Relaxed surfaces of Cu2CdGeO4 (P2/c)

Miller indices refer to the conventional cell with roughly a = 6.0 Å, b = 6.6 Å, c = 5.2 Å, beta = 106.5°. A slab's termination, or an adsorbate's site, needn't be the most stable one. Unless it was free, the lattice is the bulk crystal's, which may come from another functional.

A (001) slab (6 Cd, 12 Cu, 6 Ge and 24 O atoms), relaxed in r2SCAN:
48
Lattice="6.0228 0 0 0 6.5676 0 0 0 28.0708" pbc="T T F"
O 3.043 3.854 7.258
O 3.269 1.181 7.588
Cd 2.242 5.824 7.724
Cu 5.046 1.282 7.807
O 0.831 1.178 7.897
Ge 2.09 2.516 7.998
Cu 4.808 3.84 7.957
O 0.607 3.889 8.435
O 2.285 2.654 9.82
O 2.225 5.462 9.975
Cd 0.874 0.765 10.209
Ge 1.011 4.087 10.287
Cu 4.004 5.343 10.349
Cu 4.044 2.693 10.429
O 5.795 5.428 10.662
O 5.828 2.697 10.923
O 1.513 3.923 12.177
O 1.505 1.171 12.404
Cu 3.292 1.258 12.734
Ge 0.293 2.534 12.792
Cu 3.283 3.907 12.797
Cd 0.357 5.818 12.819
O 5.078 1.16 13.081
O 5.05 3.907 13.414
O 0.739 2.661 14.657
O 0.711 5.408 14.99
Cd 5.432 0.749 15.252
Cu 2.506 2.661 15.274
Ge 5.496 4.033 15.279
Cu 2.497 5.309 15.337
O 4.284 5.396 15.667
O 4.276 2.644 15.893
O 5.984 3.87 17.148
O 6.017 1.14 17.409
Cu 1.745 3.874 17.642
Cu 1.785 1.225 17.722
Ge 4.778 2.48 17.784
Cd 4.915 5.802 17.862
O 3.564 1.106 18.096
O 3.504 3.914 18.251
O 5.182 2.679 19.636
Cu 0.981 2.728 20.114
Ge 3.699 4.052 20.073
O 4.958 5.39 20.174
Cd 3.547 0.744 20.347
Cu 0.743 5.286 20.264
O 2.52 5.387 20.483
O 2.746 2.714 20.813

A (12-1) slab (8 Cd, 16 Cu, 8 Ge and 32 O atoms), relaxed in r2SCAN with the first 30 atoms held:
64
Lattice="6.6869 0 0 1.3447 11.1231 0 0 0 24.1913" pbc="T T F"
O 0.968 7.813 10.067
O 3.434 2.745 10.382
O 2.304 5.281 10.406
Cu 4.684 9.733 10.421
Cu 6.019 7.079 10.595
Cd 5.347 1.615 10.729
Ge 2.676 7.169 10.718
Ge 4.011 4.465 10.823
Cd 1.34 10.019 10.812
Cu 0.668 4.555 10.946
Cu 2.003 1.901 11.12
O 4.383 6.353 11.135
O 3.253 8.889 11.159
O 5.719 3.82 11.475
O 0.572 0.943 11.701
O 2.099 7.068 12.491
O 3.639 4.191 12.717
O 7.45 10.246 13.032
O 4.975 1.658 13.056
Cu 7.355 6.11 13.072
Cu 2.003 3.456 13.246
Ge 5.347 3.546 13.368
Cd 2.676 9.115 13.379
Ge 6.682 0.842 13.473
Cd 4.011 6.396 13.463
Cu 3.339 0.932 13.596
O 0.367 2.73 13.785
O 5.924 5.266 13.809
Cu 6.019 9.401 13.77
O 1.703 0.198 14.125
O 2.132 3.19 7.291
O 3.707 0.169 7.434
O 7.438 6.49 7.559
O 6.255 8.878 7.839
Cu 0.767 2.188 7.896
Cu 3.426 10.567 7.914
Cd 3.919 2.375 8.045
Cd 2.422 5.124 8.084
O 1.7 9.864 8.187
Ge 6.555 10.702 8.17
Ge 1.186 8.054 8.271
Cu 4.629 8.133 8.327
O 5.914 1.284 8.351
Cu 5.976 5.63 8.399
O 2.973 7.417 8.764
O 4.568 4.607 9.014
O 6.172 10.673 9.952
O 4.531 8.461 14.24
O 4.79 3.404 15.178
O 6.385 0.594 15.427
Cu 3.382 2.381 15.793
O 3.444 6.727 15.84
Cu 6.074 11.001 15.864
Ge 2.83 11.08 15.92
Ge 4.148 8.432 16.021
O 2.315 9.271 16.004
Cd 6.936 2.887 16.108
Cd 5.439 5.636 16.146
Cu 1.904 5.823 16.295
Cu 7.277 8.567 16.277
O 4.448 10.257 16.353
O 1.92 1.521 16.633
O 5.651 7.842 16.757
O 7.226 4.82 16.9

A (010) slab (4 Cd, 8 Cu, 4 Ge and 16 O atoms), relaxed in r2SCAN:
32
Lattice="5.2232 0 0 -1.8036 5.7464 0 0 0 25.9771" pbc="T T F"
Cd 0.404 2.873 7.278
O 3.787 1.82 7.553
O 2.245 3.926 7.553
Cu 3.917 0 7.702
Ge 3.016 2.873 8.895
Cu 1.306 0 9.125
O 1.39 1.853 9.102
O -0.582 3.894 9.102
Cu 3.917 0 10.316
O 3.988 1.871 10.308
O 2.043 3.875 10.308
Ge 0.404 2.873 10.479
Cu 1.306 0 11.754
O 1.076 1.799 11.844
O -0.268 3.947 11.844
Cd 3.016 2.873 12.202
Cd 0.404 2.873 13.775
O 3.688 1.799 14.134
O 2.343 3.947 14.134
Cu 3.917 0 14.223
Ge 3.016 2.873 15.498
Cu 1.306 0 15.661
O 1.377 1.871 15.669
O -0.569 3.875 15.669
Cu 3.917 0 16.852
O 4.002 1.853 16.875
O 2.029 3.894 16.875
Ge 0.404 2.873 17.083
Cu 1.306 0 18.276
O 1.175 1.82 18.425
O -0.367 3.926 18.425
Cd 3.016 2.873 18.699
